Relaxed crystal structures

Hg2GeSiAs4 (I-4), relaxed in HSEsol:
{"group": "I-4", "cell": {"a": 5.864, "c": 11.137}, "sites": [["Hg", "2a", 0, 0, 0], ["Hg", "2c", 0, 0.5, 0.25], ["Ge", "2b", 0, 0, 0.5], ["Si", "2d", 0, 0.5, 0.75], ["As", "8g", 0.2182, 0.2554, 0.6276]]}

Hg3Bi4Sb2 (P-3m1), relaxed in r2SCAN+rVV10:
{"group": "P-3m1", "cell": {"a": 4.464, "c": 16.213}, "sites": [["Hg", "1a", 0, 0, 0], ["Hg", "2d", "1/3", "2/3", 0.0922], ["Bi", "2d", "1/3", "2/3", 0.7859], ["Bi", "2c", 0, 0, 0.3187], ["Sb", "2d", "1/3", "2/3", 0.4541]]}
